Relaxed point defects in SbAsNa2Li4 (I41/amd)

Each is one defect in a periodic cell, named by the atoms that it adds and removes. Nearby atoms may have rearranged, and its site needn't be the most stable one. Unless it was free, the lattice is the bulk crystal's, which may come from another functional.

One As vacancy (As9Li40Na20Sb10, charge +3), relaxed in r2SCAN:
79
Lattice="9.8986 3.2995 -6.6457 -3.2995 9.8986 -6.6457 9.8986 3.2995 6.6457" pbc="T T T"
As 9.896 13.192 -9.955
Sb 6.59 9.943 -9.932
Li 4.677 11.482 -8.591
Li 8.502 11.474 -8.589
Li 4.884 8.148 -8.274
Li 8.25 8.104 -8.305
Li 11.526 11.619 -8.28
Li 11.558 14.72 -8.302
Na 6.588 9.819 -6.755
Na -0.029 9.911 -6.766
Sb 3.315 9.956 -6.65
As 6.574 6.598 -6.648
Sb 9.839 9.911 -6.641
As 13.197 13.173 -6.647
Na 3.297 6.598 -6.534
Na 9.881 6.569 -6.528
Na 9.977 13.186 -6.54
Li 8.089 4.949 -5.011
Li 5.101 4.966 -5.007
Li 11.695 4.965 -5.015
Li -1.494 8.241 -5.013
Li 1.494 8.232 -5.006
Li 8.117 8.237 -4.992
Li 11.692 8.233 -5.024
Li 5.022 8.263 -5.013
Li 11.647 11.486 -5.02
Li 14.7 11.558 -5.023
Li 11.689 14.846 -4.991
Li 14.699 14.832 -5.012
Li 4.873 11.295 -4.707
Li 8.31 11.274 -4.703
Na 9.899 3.299 -3.527
Sb 9.848 13.189 -3.358
As 6.597 3.303 -3.305
Na 3.442 3.398 -3.328
Na 0.1 6.448 -3.328
Sb 3.297 6.597 -3.321
Sb 9.903 6.552 -3.289
Na 6.495 6.737 -3.325
Na 13.307 6.745 -3.341
Na 3.151 9.794 -3.324
Na 10.044 9.784 -3.311
As 6.589 9.897 -3.34
As 13.196 9.897 -3.324
Na 16.349 10.011 -3.31
Na 13.084 13.05 -3.337
Li 7.996 5.02 -1.937
Li 11.82 5.011 -1.948
Li 4.935 1.78 -1.654
Li 8.243 8.389 -1.659
Li 1.651 1.806 -1.638
Li 1.664 4.794 -1.643
Li 4.965 4.87 -1.634
Li 11.611 8.35 -1.629
Li 4.931 8.401 -1.643
Li 14.858 8.392 -1.626
Li 18.129 8.398 -1.636
Li 4.942 11.387 -1.637
Li 8.262 11.398 -1.636
Li 11.534 11.399 -1.626
Na 3.298 6.598 -0.113
Na 16.524 6.584 -0.119
Na 9.908 6.679 -0.108
As 3.298 3.322 -0.001
Sb 13.181 6.54 -0.007
Sb 6.655 6.582 0.001
As 9.92 9.897 -0.003
Na 6.518 3.308 0.108
Na 6.609 9.923 0.116
Li 4.847 5.014 1.626
Li 11.472 8.226 1.631
Li 4.804 1.643 1.657
Li 8.374 8.26 1.651
Li 8.181 5.219 1.944
Li 11.618 5.2 1.935
Sb 6.647 3.305 3.288
As 9.9 6.596 3.302
Na 9.897 3.299 3.522
Sb 9.896 3.298 6.638

One Sb vacancy (As10Li40Na20Sb9, charge +3), relaxed in r2SCAN:
79
Lattice="9.8986 3.2995 -6.6457 -3.2995 9.8986 -6.6457 9.8986 3.2995 6.6457" pbc="T T T"
As 9.86 13.197 -10.06
Sb 6.599 9.957 -10.045
Na 6.599 13.196 -10.05
Li 4.952 8.115 -8.297
Li 8.24 8.143 -8.311
Li 4.946 11.685 -8.316
Li 8.262 11.7 -8.316
Li 11.534 11.685 -8.301
Li 11.524 14.708 -8.304
Na 6.604 9.953 -6.79
As 6.65 6.59 -6.652
Na 0.082 9.904 -6.719
Na 9.895 6.682 -6.578
Sb 3.33 9.894 -6.64
Sb 9.903 9.928 -6.638
As 6.602 13.196 -6.648
As 13.206 13.244 -6.644
Na 3.3 6.597 -6.539
Na 9.843 13.2 -6.508
Li 5.08 5.006 -5.014
Li 1.521 8.192 -5.013
Li 11.73 8.225 -5.018
Li 5.091 8.26 -4.994
Li 8.11 8.273 -4.991
Li 5.105 11.536 -4.979
Li 8.109 11.543 -4.979
Li 11.683 11.549 -4.998
Li 14.669 11.563 -5.016
Li 11.654 14.832 -4.986
Li 7.918 5.149 -4.816
Li 11.895 5.142 -4.813
Li -1.317 8.043 -4.821
Li 14.501 14.654 -4.81
Na 3.4 3.377 -3.534
Na 3.203 9.819 -3.531
Na 10.01 9.817 -3.531
Na 16.389 9.974 -3.533
As 6.639 3.298 -3.413
Sb 9.902 6.538 -3.401
Sb 3.303 6.6 -3.323
As 13.198 9.895 -3.325
Sb 9.837 13.191 -3.253
As 6.602 9.937 -3.237
Na 0.078 6.503 -3.121
Na 6.523 6.692 -3.122
Na 13.28 6.707 -3.12
Na 13.119 13.085 -3.119
Li 1.855 1.982 -1.834
Li 17.956 8.594 -1.837
Li 4.749 11.214 -1.832
Li 8.443 11.2 -1.839
Li 4.976 1.788 -1.66
Li 4.964 4.805 -1.656
Li 8.237 4.795 -1.671
Li 11.551 4.806 -1.672
Li 8.26 8.349 -1.665
Li 11.55 8.381 -1.651
Li 1.707 4.821 -1.639
Li 4.895 8.378 -1.638
Li 14.867 8.425 -1.633
Li 11.53 11.366 -1.632
Na 9.894 6.54 -0.145
Na 3.3 6.599 -0.109
Na 16.417 6.591 -0.072
As 3.295 3.249 0
Sb 6.596 6.565 -0.004
Sb 13.167 6.599 -0.005
As 9.851 9.903 -0.009
Na 6.657 3.292 0.139
Na 6.603 9.813 0.067
Li 4.817 4.949 1.647
Li 4.845 1.657 1.66
Li 8.391 4.948 1.665
Li 11.397 4.962 1.666
Li 8.389 8.222 1.654
Li 11.408 8.232 1.651
Sb 6.66 3.299 3.394
Na 9.899 3.3 3.404
As 9.899 6.557 3.407

One interstitial As atom (As11Li40Na20Sb10, charge +1, atomic moments summing to 1 μB), relaxed in r2SCAN:
81
Lattice="9.8986 3.2995 -6.6457 -3.2995 9.8986 -6.6457 9.8986 3.2995 6.6457" pbc="T T T"
Na 6.599 13.187 -10.108
Sb 6.531 9.821 -9.979
As 9.846 13.22 -9.999
Li 8.175 8.045 -8.375
Li 4.919 11.598 -8.405
Li 8.23 11.691 -8.396
Li 11.463 11.732 -8.412
Li 11.467 14.773 -8.374
Li 5.13 8.152 -7.956
Sb 9.869 9.894 -6.76
As 13.198 13.274 -6.825
Na -0.081 10.012 -6.709
Na 6.664 10.036 -6.714
As 6.596 13.19 -6.675
Na 9.766 6.506 -6.623
Sb 3.303 9.92 -6.584
Na 9.746 13.25 -6.623
As 6.68 6.589 -6.521
Na 3.297 6.591 -6.225
Li 11.639 8.059 -5.388
Li 11.635 11.727 -5.385
Li 14.76 11.724 -5.386
Li 8.133 4.909 -4.977
Li 11.69 5.012 -4.962
Li -1.537 8.262 -4.974
Li 8.185 8.32 -4.968
Li 5.1 11.563 -4.95
Li 11.738 14.764 -4.967
Li 14.707 14.771 -4.965
Li 5.151 4.877 -4.934
Li 1.449 8.304 -4.928
Li 5.137 8.32 -4.935
Li 8.19 11.503 -4.929
As 13.201 9.895 -4.497
Na 10.258 9.891 -3.523
Na 16.14 9.884 -3.533
Na 3.343 3.243 -3.409
As 6.649 3.259 -3.352
Sb 3.3 6.589 -3.351
Na 3.266 9.94 -3.409
Sb 9.97 13.117 -3.352
Na -0.046 6.546 -3.284
Na 6.644 6.626 -3.295
Sb 9.966 6.657 -3.334
As 6.629 9.937 -3.345
Na 13.191 6.947 -3.162
Na 13.204 12.837 -3.166
Na 6.599 13.187 -3.236
As 13.194 9.886 -2.204
Li 1.589 4.736 -1.763
Li 5.028 4.75 -1.766
Li 8.268 4.789 -1.751
Li 11.576 4.878 -1.759
Li 5.013 8.445 -1.768
Li 5.026 1.705 -1.726
Li 1.623 1.752 -1.72
Li 8.32 8.429 -1.732
Li 18.077 8.382 -1.737
Li 4.977 11.425 -1.721
Li 8.319 11.397 -1.735
Li 11.365 8.326 -1.306
Li 15.025 8.326 -1.311
Li 11.368 11.45 -1.311
Na 3.298 6.597 -0.473
As 3.3 3.207 -0.178
Na 9.832 6.444 -0.062
Na 16.572 6.462 -0.074
Sb 6.624 6.585 -0.119
Na 6.74 3.227 0.015
Na 6.728 9.965 0.021
Sb 6.6 13.187 -0.029
Sb 13.192 6.555 0.064
As 9.819 9.887 0.127
Li 4.859 4.758 1.258
Li 4.757 1.713 1.679
Li 11.396 4.923 1.701
Li 8.305 4.968 1.712
Li 8.313 8.163 1.679
Li 11.359 8.153 1.716
Sb 6.524 3.36 3.293
As 9.865 6.54 3.303

One interstitial As atom (As11Li40Na20Sb10, charge +3), loosely relaxed in r2SCAN:
81
Lattice="9.8986 3.2995 -6.6457 -3.2995 9.8986 -6.6457 9.8986 3.2995 6.6457" pbc="T T T"
Na 6.604 13.197 -10.408
As 9.972 13.183 -10.087
Sb 6.581 9.892 -10.018
Li 4.732 11.621 -8.639
Li 8.446 11.621 -8.632
Li 4.954 8.175 -8.251
Li 8.179 8.165 -8.265
Li 11.499 11.668 -8.271
Li 11.505 14.638 -8.26
Na 6.591 10.16 -6.811
Na 0.014 9.923 -6.722
Sb 3.332 9.945 -6.662
As 6.554 6.633 -6.649
Na 9.872 6.611 -6.572
Sb 9.85 9.928 -6.625
As 13.163 13.151 -6.644
Na 3.3 6.598 -6.535
Na 9.643 13.188 -6.476
As 6.605 13.176 -5.511
Li 11.727 8.251 -5.058
Li 14.672 11.531 -5.055
Li 5.073 4.99 -5.033
Li 8.046 5.006 -5.045
Li 11.744 5.017 -5.047
Li -1.451 8.186 -5.048
Li 1.526 8.202 -5.034
Li 5.069 8.293 -5.024
Li 8.041 8.291 -5.033
Li 11.622 11.548 -5.043
Li 11.63 14.776 -5.027
Li 14.656 14.785 -5.043
Li 5.009 11.337 -4.661
Li 8.186 11.318 -4.655
As 6.518 3.316 -3.442
Na 3.42 3.383 -3.379
Sb 9.916 6.607 -3.376
Na 3.174 9.811 -3.381
Na 10.047 9.813 -3.365
Na 16.365 9.976 -3.365
Na 0.08 6.476 -3.266
Sb 3.295 6.599 -3.322
Na 6.509 6.721 -3.268
Na 13.286 6.734 -3.289
As 13.204 9.894 -3.324
Na 13.12 13.055 -3.281
Sb 9.908 13.179 -3.271
As 6.583 9.817 -3.204
Na 6.599 13.195 -2.884
Li 8.042 4.897 -1.99
Li 11.769 4.883 -1.987
Li 1.707 1.848 -1.602
Li 4.994 1.857 -1.617
Li 1.691 4.825 -1.614
Li 4.992 4.824 -1.626
Li 8.318 8.329 -1.619
Li 11.555 8.319 -1.607
Li 4.903 8.372 -1.614
Li 14.837 8.426 -1.593
Li 18.085 8.44 -1.604
Li 4.887 11.343 -1.6
Li 8.318 11.351 -1.602
Li 11.557 11.371 -1.59
As 9.891 3.318 -1.136
Na 9.91 6.352 -0.167
Na 3.299 6.597 -0.111
Na 16.484 6.574 -0.075
As 3.337 3.343 -0.001
Sb 6.646 6.564 0.013
Sb 13.168 6.55 -0.02
As 9.943 9.858 -0.002
Sb 6.598 13.196 -0.002
Na 6.621 9.881 0.074
Na 6.859 3.308 0.161
Li 4.869 1.717 1.614
Li 4.88 4.95 1.603
Li 8.457 8.204 1.616
Li 11.425 8.203 1.626
Li 11.483 5.144 1.989
Li 8.327 5.158 1.986
Sb 6.596 3.315 3.37
As 9.914 6.673 3.437

One interstitial As atom (As11Li40Na20Sb10, charge -1), loosely relaxed in r2SCAN:
81
Lattice="9.8986 3.2995 -6.6457 -3.2995 9.8986 -6.6457 9.8986 3.2995 6.6457" pbc="T T T"
Na 6.6 13.191 -10.089
Sb 6.491 9.813 -9.998
As 9.842 13.214 -10.006
Li 8.132 8.061 -8.373
Li 1.744 11.568 -8.374
Li 4.868 11.567 -8.431
Li 8.212 11.664 -8.391
Li 11.445 11.723 -8.424
Li 11.449 14.807 -8.38
Li 5.064 8.12 -7.912
As 13.186 13.289 -6.875
Sb 9.821 9.886 -6.818
Na -0.069 10.002 -6.704
Na 6.632 10.038 -6.724
As 6.599 13.19 -6.67
Na 9.787 6.525 -6.64
Na 9.75 13.228 -6.619
As 6.699 6.601 -6.469
Sb 3.292 9.968 -6.522
Na 3.298 6.589 -6.22
Li 11.683 8.109 -5.431
Li 11.673 11.653 -5.434
Li 14.714 11.664 -5.433
Li 8.152 4.925 -4.98
Li -1.558 8.244 -4.974
Li 8.22 8.339 -4.967
Li 11.725 14.722 -4.967
Li 14.671 14.741 -4.954
Li 5.154 4.875 -4.918
Li 11.726 5.047 -4.949
Li 1.445 8.305 -4.917
Li 5.133 8.337 -4.92
Li 8.214 11.46 -4.914
Li 5.071 11.579 -4.947
As 13.205 9.883 -4.536
Na 10.453 9.885 -3.544
Na 15.95 9.897 -3.543
Na 3.358 3.207 -3.39
As 6.654 3.263 -3.361
Sb 10.007 6.668 -3.353
Na 3.24 9.97 -3.395
Na -0.079 6.529 -3.301
Sb 3.3 6.59 -3.347
Na 6.683 6.652 -3.307
As 6.623 9.943 -3.337
Sb 9.974 13.084 -3.338
Na 13.206 7.149 -3.155
Na 13.19 12.642 -3.153
Na 6.598 13.185 -3.238
As 13.187 9.892 -2.165
Li 1.586 4.736 -1.778
Li 5.05 4.753 -1.779
Li 8.284 4.818 -1.75
Li 11.63 4.908 -1.784
Li 5.015 8.444 -1.779
Li 1.641 1.733 -1.719
Li 8.365 8.416 -1.728
Li 18.043 8.418 -1.744
Li 4.958 11.439 -1.718
Li 8.349 11.36 -1.742
Li 11.429 8.364 -1.259
Li 14.969 8.381 -1.264
Li 11.413 11.409 -1.264
Na 3.299 6.592 -0.472
As 3.315 3.187 -0.229
Sb 6.677 6.594 -0.177
Na 9.861 6.442 -0.08
Na 16.553 6.477 -0.076
Na 6.749 3.251 0.023
Na 6.707 9.948 0.02
Sb 6.598 13.188 -0.025
Sb 13.2 6.508 0.121
As 9.795 9.873 0.181
Li 4.832 4.819 1.211
Li 4.772 1.756 1.679
Li 11.422 4.903 1.7
Li 8.281 5.013 1.729
Li 8.28 8.142 1.68
Li 11.362 8.135 1.729
Sb 6.521 3.399 3.308
As 9.871 6.533 3.31

One interstitial As atom (As11Li40Na20Sb10, charge +2, atomic moments summing to 0.5 μB), loosely relaxed in r2SCAN:
81
Lattice="9.8986 3.2995 -6.6457 -3.2995 9.8986 -6.6457 9.8986 3.2995 6.6457" pbc="T T T"
Na 6.599 13.188 -10.114
Sb 6.555 9.839 -9.975
As 9.844 13.219 -9.994
Li 8.181 8.027 -8.379
Li 4.937 11.616 -8.383
Li 8.234 11.713 -8.403
Li 11.474 11.743 -8.404
Li 11.473 14.765 -8.368
Li 5.118 8.19 -7.98
As 13.209 13.287 -6.825
Sb 9.899 9.901 -6.721
Na -0.08 10.008 -6.722
Na 6.67 10.038 -6.706
As 6.595 13.19 -6.668
Na 9.762 6.502 -6.621
As 6.662 6.584 -6.554
Sb 3.309 9.924 -6.588
Na 9.75 13.257 -6.616
Na 3.297 6.591 -6.253
Li 11.655 8.019 -5.371
Li 11.66 11.777 -5.364
Li 14.744 11.771 -5.368
Li 8.118 4.901 -4.967
Li 11.679 4.986 -4.978
Li -1.525 8.276 -4.964
Li 8.173 8.32 -4.958
Li 11.739 14.785 -4.967
Li 14.717 14.795 -4.98
Li 5.14 4.878 -4.944
Li 1.46 8.303 -4.94
Li 5.128 8.318 -4.942
Li 8.193 11.514 -4.922
Li 5.104 11.557 -4.944
As 13.203 9.897 -4.527
Na 10.221 9.898 -3.509
Na 16.182 9.883 -3.51
Na 3.333 3.247 -3.411
Sb 3.299 6.589 -3.356
Na 3.272 9.937 -3.409
Sb 9.971 13.128 -3.358
As 6.651 3.261 -3.346
Na -0.018 6.55 -3.272
Na 6.613 6.626 -3.279
Sb 9.938 6.64 -3.328
As 6.637 9.93 -3.343
Na 13.194 6.873 -3.159
Na 13.206 12.898 -3.16
Na 6.599 13.186 -3.239
As 13.196 9.883 -2.245
Li 1.594 4.725 -1.758
Li 5.015 4.74 -1.755
Li 8.264 4.763 -1.756
Li 5.009 8.457 -1.762
Li 1.617 1.749 -1.725
Li 5.018 1.711 -1.719
Li 11.556 4.862 -1.737
Li 18.077 8.37 -1.739
Li 8.317 8.45 -1.736
Li 4.983 11.427 -1.724
Li 8.321 11.409 -1.739
Li 11.379 8.283 -1.334
Li 15.007 8.286 -1.342
Li 11.388 11.488 -1.342
Na 3.298 6.599 -0.487
As 3.29 3.194 -0.176
Na 9.821 6.44 -0.053
Na 16.571 6.465 -0.086
Sb 6.592 6.581 -0.074
Na 6.733 3.215 0.027
Na 6.737 9.975 0.021
Sb 6.6 13.188 -0.027
Sb 13.186 6.551 0.061
As 9.838 9.892 0.093
Li 4.834 4.708 1.281
Li 4.755 1.691 1.676
Li 11.392 4.928 1.706
Li 8.302 4.957 1.721
Li 8.325 8.162 1.689
Li 11.366 8.158 1.707
Sb 6.528 3.346 3.289
As 9.857 6.546 3.303

One interstitial Sb atom (As10Li40Na20Sb11, charge +1, atomic moments summing to 1 μB), loosely relaxed in r2SCAN:
81
Lattice="9.8986 3.2995 -6.6457 -3.2995 9.8986 -6.6457 9.8986 3.2995 6.6457" pbc="T T T"
Na 6.599 13.189 -10.114
Sb 6.53 9.823 -9.987
As 9.845 13.229 -9.998
Li 8.181 8.057 -8.363
Li 4.931 11.59 -8.418
Li 8.224 11.687 -8.407
Li 11.441 11.745 -8.421
Li 11.475 14.773 -8.371
Li 5.137 8.136 -7.938
Sb 9.867 9.898 -6.762
As 13.202 13.287 -6.843
Na -0.085 10.011 -6.708
Na 6.664 10.04 -6.715
As 6.596 13.19 -6.671
Na 9.751 6.473 -6.646
Sb 3.304 9.919 -6.574
Na 9.709 13.283 -6.648
As 6.699 6.584 -6.508
Na 3.302 6.588 -6.144
Li 11.582 7.976 -5.42
Li 11.573 11.815 -5.416
Li 14.828 11.817 -5.409
Li 8.133 4.904 -4.974
Li 11.69 5.005 -4.962
Li -1.539 8.265 -4.966
Li 8.187 8.303 -4.98
Li 11.734 14.771 -4.971
Li 14.705 14.779 -4.964
Li 5.163 4.861 -4.928
Li 1.435 8.311 -4.922
Li 5.152 8.329 -4.929
Li 8.187 11.512 -4.945
Li 5.098 11.554 -4.944
Sb 13.212 9.895 -4.485
Na 10.187 9.891 -3.515
Na 16.234 9.879 -3.517
Na 3.348 3.241 -3.404
Na 3.262 9.935 -3.406
Sb 9.964 13.121 -3.361
As 6.647 3.249 -3.349
Na -0.052 6.538 -3.291
Sb 3.299 6.589 -3.344
Na 6.643 6.619 -3.298
Sb 9.966 6.653 -3.341
As 6.642 9.94 -3.348
Na 6.6 13.185 -3.25
Na 13.196 6.921 -3.136
Na 13.194 12.851 -3.13
As 13.181 9.881 -2.046
Li 1.588 4.73 -1.764
Li 5.027 4.745 -1.761
Li 8.273 4.795 -1.763
Li 11.562 4.885 -1.769
Li 5.033 8.457 -1.776
Li 1.625 1.743 -1.732
Li 5.017 1.703 -1.719
Li 8.314 8.414 -1.727
Li 18.08 8.363 -1.738
Li 4.975 11.431 -1.734
Li 8.319 11.413 -1.741
Li 11.347 8.329 -1.283
Li 15.033 8.337 -1.293
Li 11.352 11.437 -1.284
Na 3.293 6.638 -0.523
As 3.295 3.187 -0.193
Na 9.825 6.435 -0.058
Na 16.577 6.458 -0.081
Sb 6.627 6.587 -0.117
Na 6.786 3.202 -0.016
Na 6.754 10.001 -0.007
Sb 6.599 13.189 -0.032
Sb 13.19 6.555 0.073
As 9.795 9.888 0.144
Li 4.923 4.666 1.22
Li 4.764 1.704 1.673
Li 11.395 4.932 1.709
Li 8.31 4.951 1.697
Li 11.347 8.142 1.722
Li 8.31 8.179 1.664
Sb 6.534 3.35 3.284
As 9.852 6.537 3.303

One interstitial Sb atom (As10Li40Na20Sb11, charge +3), relaxed in r2SCAN:
81
Lattice="9.8986 3.2995 -6.6457 -3.2995 9.8986 -6.6457 9.8986 3.2995 6.6457" pbc="T T T"
As 9.755 13.084 -10.1
Na 6.607 13.155 -10.148
Sb 6.534 9.861 -9.947
Li 4.871 11.612 -8.354
Li 8.182 11.627 -8.396
Li 4.882 8.066 -8.298
Li 8.155 8.086 -8.33
Li 11.435 11.621 -8.255
Na 11.366 14.556 -8.23
Li 14.051 14.879 -7.461
Na 6.523 9.789 -6.768
Na -0.054 9.815 -6.687
Sb 3.233 9.881 -6.661
As 6.543 6.6 -6.641
Sb 9.777 9.883 -6.568
Na 9.8 6.538 -6.533
Na 3.246 6.588 -6.504
As 6.666 13.19 -6.521
As 13.111 12.939 -6.421
Sb 9.591 12.957 -6.273
Li 11.636 4.918 -4.993
Li -1.599 8.131 -5.032
Li 8.024 8.141 -4.956
Li 1.442 8.19 -4.97
Li 5.034 8.167 -4.995
Li 1.453 11.475 -4.981
Li 5.026 11.489 -5.05
Li 11.641 14.807 -4.982
Li 8.089 4.94 -4.9
Li 11.656 8.163 -4.943
Li 11.694 11.368 -4.875
Li 14.675 11.411 -4.865
Li 4.947 5.034 -4.796
Li 7.908 11.309 -4.783
Li 14.638 14.821 -4.817
Na 3.282 9.81 -3.465
As 6.585 9.674 -3.36
Na 9.857 9.734 -3.352
Na 16.472 9.861 -3.372
Na 3.282 3.314 -3.342
As 6.546 3.288 -3.296
Sb 9.866 6.515 -3.321
Sb 3.217 6.598 -3.263
As 13.148 9.787 -3.281
Sb 9.837 13.131 -3.335
Na -0.073 6.569 -3.222
Na 6.545 6.577 -3.156
Na 13.127 6.56 -3.219
Na 13.144 13.103 -3.206
Li 5.625 11.616 -2.421
Li 1.622 4.807 -1.664
Li 8.195 4.801 -1.71
Li 14.756 8.39 -1.699
Li 1.606 1.835 -1.571
Li 4.962 1.795 -1.637
Li 11.526 4.739 -1.646
Li 4.905 4.803 -1.618
Li 4.868 8.322 -1.638
Li 8.193 8.309 -1.617
Li 11.512 8.33 -1.634
Li 18.078 8.335 -1.628
Li 8.223 11.283 -1.63
Li 11.53 11.287 -1.636
Na 3.273 6.541 -0.061
Na 9.827 6.621 -0.129
Sb 6.469 13.064 -0.089
As 3.229 3.254 0.004
Sb 6.568 6.519 0.046
As 9.85 9.851 -0.028
Na 6.501 3.283 0.15
Sb 13.132 6.663 0.088
Na 16.26 7.01 0.124
Na 6.467 9.803 0.143
Li 4.765 4.906 1.704
Li 8.301 5.014 1.709
Li 11.39 5.204 1.652
Li 8.325 8.233 1.67
Li 11.346 8.262 1.709
Na 10.019 3.699 3.285
Sb 6.65 3.191 3.398
As 9.854 6.639 3.38

One interstitial Sb atom (As10Li40Na20Sb11, charge -1), loosely relaxed in r2SCAN:
81
Lattice="9.8986 3.2995 -6.6457 -3.2995 9.8986 -6.6457 9.8986 3.2995 6.6457" pbc="T T T"
As 10.011 13.211 -10.176
Sb 6.599 9.811 -10.126
Li 4.826 11.684 -8.765
Li 8.378 11.702 -8.761
Li 8.158 8.214 -8.266
Li 11.441 14.689 -8.269
Li 5.013 8.214 -8.207
Li 11.45 11.708 -8.246
Na 6.612 10.418 -6.899
Na 0.078 9.955 -6.671
As 6.541 6.632 -6.633
Na 9.836 6.677 -6.619
Sb 3.402 9.964 -6.64
Sb 9.828 9.997 -6.645
As 13.154 13.14 -6.648
Na 3.297 6.596 -6.538
Na 9.461 13.206 -6.473
Sb 6.603 13.186 -5.483
Li 8.034 5.028 -5.077
Li 11.74 5.063 -5.082
Li -1.441 8.164 -5.082
Li 11.671 8.281 -5.063
Li 11.589 11.612 -5.06
Li 14.65 14.738 -5.08
Li 5.04 4.965 -5.018
Li 1.553 8.233 -5.018
Li 5.127 8.342 -5.037
Li 8.077 8.358 -5.019
Li 14.72 11.505 -5.047
Li 11.578 14.762 -5.005
Li 5.021 11.32 -4.538
Li 8.2 11.327 -4.538
Na 9.901 3.3 -3.845
As 6.481 3.293 -3.53
Sb 9.898 6.692 -3.491
Na 3.435 3.388 -3.341
Na 0.064 6.493 -3.271
Sb 3.293 6.598 -3.322
Na 6.525 6.715 -3.272
Na 13.234 6.757 -3.289
Na 3.163 9.805 -3.344
Na 10.097 9.842 -3.348
As 13.202 9.897 -3.316
Na 16.317 9.947 -3.341
Na 13.165 13.043 -3.273
Sb 9.997 13.194 -3.151
As 6.605 9.771 -3.09
Na 6.597 13.191 -2.826
Li 8.105 4.825 -2.107
Li 11.675 4.836 -2.115
Li 5.055 1.81 -1.62
Li 1.728 1.854 -1.567
Li 5.045 4.784 -1.601
Li 1.655 4.86 -1.622
Li 4.936 8.336 -1.615
Li 8.334 8.277 -1.623
Li 11.481 8.276 -1.557
Li 14.804 8.359 -1.583
Li 18.037 8.438 -1.565
Li 4.869 11.329 -1.565
Li 8.358 11.348 -1.567
Li 11.591 11.432 -1.581
As 9.895 3.319 -1.336
Na 9.888 6.086 -0.225
Na 3.298 6.597 -0.107
As 3.341 3.353 -0.009
Sb 6.668 6.494 0.004
Sb 13.094 6.53 0.006
Na 16.413 6.54 -0.025
Na 6.652 9.807 0.04
As 9.955 9.861 0.015
Sb 6.594 13.194 -0.008
Na 7.056 3.279 0.171
Li 4.92 1.729 1.636
Li 4.916 4.882 1.58
Li 8.422 8.139 1.631
Li 11.367 8.15 1.617
Li 8.308 5.139 2.118
Li 11.478 5.157 2.112
Sb 6.505 3.292 3.489
As 9.883 6.716 3.547

One interstitial Sb atom (As10Li40Na20Sb11, charge +2, atomic moments summing to 0.5 μB), loosely relaxed in r2SCAN:
81
Lattice="9.8986 3.2995 -6.6457 -3.2995 9.8986 -6.6457 9.8986 3.2995 6.6457" pbc="T T T"
Na 6.599 13.189 -10.122
Sb 6.558 9.845 -9.973
As 9.841 13.225 -9.992
Li 8.19 8.038 -8.365
Li 4.948 11.604 -8.394
Li 8.228 11.713 -8.412
Li 11.45 11.766 -8.416
Li 11.478 14.768 -8.367
Li 5.129 8.176 -7.959
As 13.211 13.306 -6.849
Sb 9.92 9.904 -6.71
Na -0.086 10.006 -6.736
Na 6.676 10.041 -6.702
As 6.594 13.19 -6.664
Na 9.744 6.468 -6.646
Sb 3.312 9.923 -6.583
Na 9.707 13.288 -6.635
As 6.679 6.582 -6.543
Na 3.301 6.586 -6.167
Li 11.604 7.918 -5.407
Li 11.606 11.877 -5.396
Li 14.804 11.878 -5.392
Li 8.117 4.897 -4.968
Li 11.678 4.972 -4.977
Li -1.521 8.277 -4.963
Li 8.177 8.299 -4.964
Li 11.738 14.795 -4.97
Li 14.716 14.809 -4.976
Li 5.151 4.862 -4.937
Li 1.446 8.31 -4.935
Li 5.144 8.322 -4.937
Li 5.104 11.547 -4.941
Li 8.194 11.521 -4.93
Sb 13.212 9.891 -4.526
Na 10.154 9.895 -3.483
Na 16.267 9.88 -3.478
Na 3.335 3.244 -3.412
Na 3.268 9.932 -3.412
Sb 9.966 13.137 -3.366
As 6.651 3.255 -3.34
Na -0.018 6.547 -3.271
Sb 3.299 6.586 -3.345
Na 6.607 6.609 -3.273
Sb 9.935 6.635 -3.328
As 6.649 9.932 -3.346
Na 6.599 13.187 -3.256
Na 13.19 6.865 -3.145
Na 13.206 12.9 -3.13
As 13.187 9.883 -2.085
Li 1.597 4.715 -1.758
Li 8.271 4.762 -1.766
Li 5.03 8.477 -1.773
Li 1.617 1.741 -1.739
Li 5.014 1.708 -1.716
Li 5.007 4.727 -1.749
Li 11.543 4.871 -1.748
Li 8.308 8.438 -1.73
Li 18.082 8.35 -1.74
Li 4.982 11.434 -1.739
Li 8.318 11.424 -1.745
Li 11.365 8.288 -1.311
Li 15.011 8.292 -1.326
Li 11.376 11.478 -1.319
Na 3.293 6.654 -0.569
As 3.285 3.165 -0.197
Na 9.814 6.437 -0.053
Na 16.576 6.466 -0.095
Sb 6.568 6.576 -0.061
Na 6.781 3.194 -0.001
Na 6.767 10.013 0
Sb 6.598 13.187 -0.033
Sb 13.182 6.548 0.064
As 9.82 9.889 0.106
Li 4.888 4.6 1.241
Li 4.758 1.676 1.671
Li 8.302 4.944 1.711
Li 11.388 4.938 1.71
Li 11.354 8.145 1.712
Li 8.32 8.179 1.68
Sb 6.533 3.334 3.28
As 9.846 6.545 3.305
